Relaxed surfaces of LiPd (Pm-3m)

Miller indices refer to the conventional cell with roughly a = 3.0 Å. A slab's termination, or an adsorbate's site, needn't be the most stable one. Unless it was free, the lattice is the bulk crystal's, which may come from another functional.

A (110) slab (7 Li and 7 Pd atoms), relaxed in r2SCAN:
14
Lattice="2.9595 0 0 0 4.1854 0 0 0 26.8362" pbc="T T F"
Li 0 2.093 6.898
Pd 1.48 0 7.309
Pd 1.48 2.093 9.178
Li 0 0 9.311
Li 0 2.093 11.302
Pd 1.48 0 11.353
Li 0 0 13.418
Pd 1.48 2.093 13.418
Pd 1.48 0 15.483
Li 0 2.093 15.534
Li 0 0 17.525
Pd 1.48 2.093 17.658
Pd 1.48 0 19.527
Li 0 2.093 19.938

A (210) slab (24 Li and 24 Pd atoms), relaxed in r2SCAN:
48
Lattice="2.9595 0 0 0 13.2354 0 0 0 30.1624" pbc="T T F"
Pd 1.48 12.329 7.4
Li 0 1.207 7.637
Li 0 8.074 7.67
Pd 1.48 3.173 8.547
Pd 1.48 9.896 8.579
Li 0 5.297 8.797
Li 0 11.854 9.333
Pd 1.48 7.282 9.64
Pd 1.48 0.628 9.766
Li 0 2.628 10.463
Li 0 9.218 10.519
Pd 1.48 4.716 10.914
Pd 1.48 11.203 11.279
Li 0 6.655 11.679
Li 0 13.234 11.79
Pd 1.48 1.989 12.405
Pd 1.48 8.597 12.528
Li 0 4.026 12.931
Li 0 10.559 13.249
Pd 1.48 5.977 13.671
Pd 1.48 12.574 13.797
Li 0 1.338 14.387
Li 0 7.911 14.5
Pd 1.48 3.352 14.943
Pd 1.48 9.883 15.22
Li 0 5.324 15.662
Li 0 11.897 15.775
Pd 1.48 0.661 16.366
Pd 1.48 7.259 16.491
Li 0 2.676 16.914
Li 0 9.209 17.231
Pd 1.48 4.638 17.634
Pd 1.48 11.247 17.758
Li 0 0.002 18.373
Li 0 6.58 18.483
Pd 1.48 2.032 18.883
Pd 1.48 8.519 19.249
Li 0 4.017 19.643
Li 0 10.607 19.7
Pd 1.48 12.607 20.396
Pd 1.48 5.954 20.523
Li 0 1.381 20.829
Li 0 7.938 21.365
Pd 1.48 3.34 21.584
Pd 1.48 10.062 21.615
Li 0 5.161 22.493
Li 0 12.029 22.526
Pd 1.48 0.906 22.763

A (100) slab (5 Li and 5 Pd atoms), relaxed in r2SCAN with the first 4 atoms held:
10
Lattice="2.9595 0 0 0 2.9595 0 0 0 27.5978" pbc="T T F"
Pd 1.48 1.48 11.579
Li 0 0 13.059
Pd 1.48 1.48 14.539
Li 0 0 16.019
Li 0 0 7.078
Pd 1.48 1.48 8.56
Li 0 0 10.08
Pd 1.48 1.48 17.478
Li 0 0 18.952
Pd 1.48 1.48 20.344

A (310) slab (15 Li and 15 Pd atoms), relaxed in r2SCAN:
30
Lattice="2.9595 0 0 0 9.3588 0 0 0 27.3823" pbc="T T F"
Li 0 3.867 7.037
Pd 1.48 8.175 7.343
Li 0 0.9 7.835
Pd 1.48 5.589 8.155
Pd 1.48 2.82 8.871
Li 0 7.442 9.186
Pd 1.48 0.066 9.848
Li 0 4.642 9.966
Li 0 1.921 10.784
Pd 1.48 6.5 11.014
Li 0 8.455 11.777
Pd 1.48 3.743 11.856
Pd 1.48 0.977 12.647
Li 0 5.577 12.87
Li 0 2.808 13.691
Pd 1.48 7.487 13.691
Li 0 0.038 14.513
Pd 1.48 4.638 14.736
Pd 1.48 1.872 15.526
Li 0 6.519 15.605
Pd 1.48 8.475 16.369
Li 0 3.695 16.599
Li 0 0.974 17.417
Pd 1.48 5.549 17.535
Li 0 7.532 18.197
Pd 1.48 2.795 18.512
Pd 1.48 0.026 19.227
Li 0 4.716 19.547
Pd 1.48 6.799 20.039
Li 0 1.748 20.345
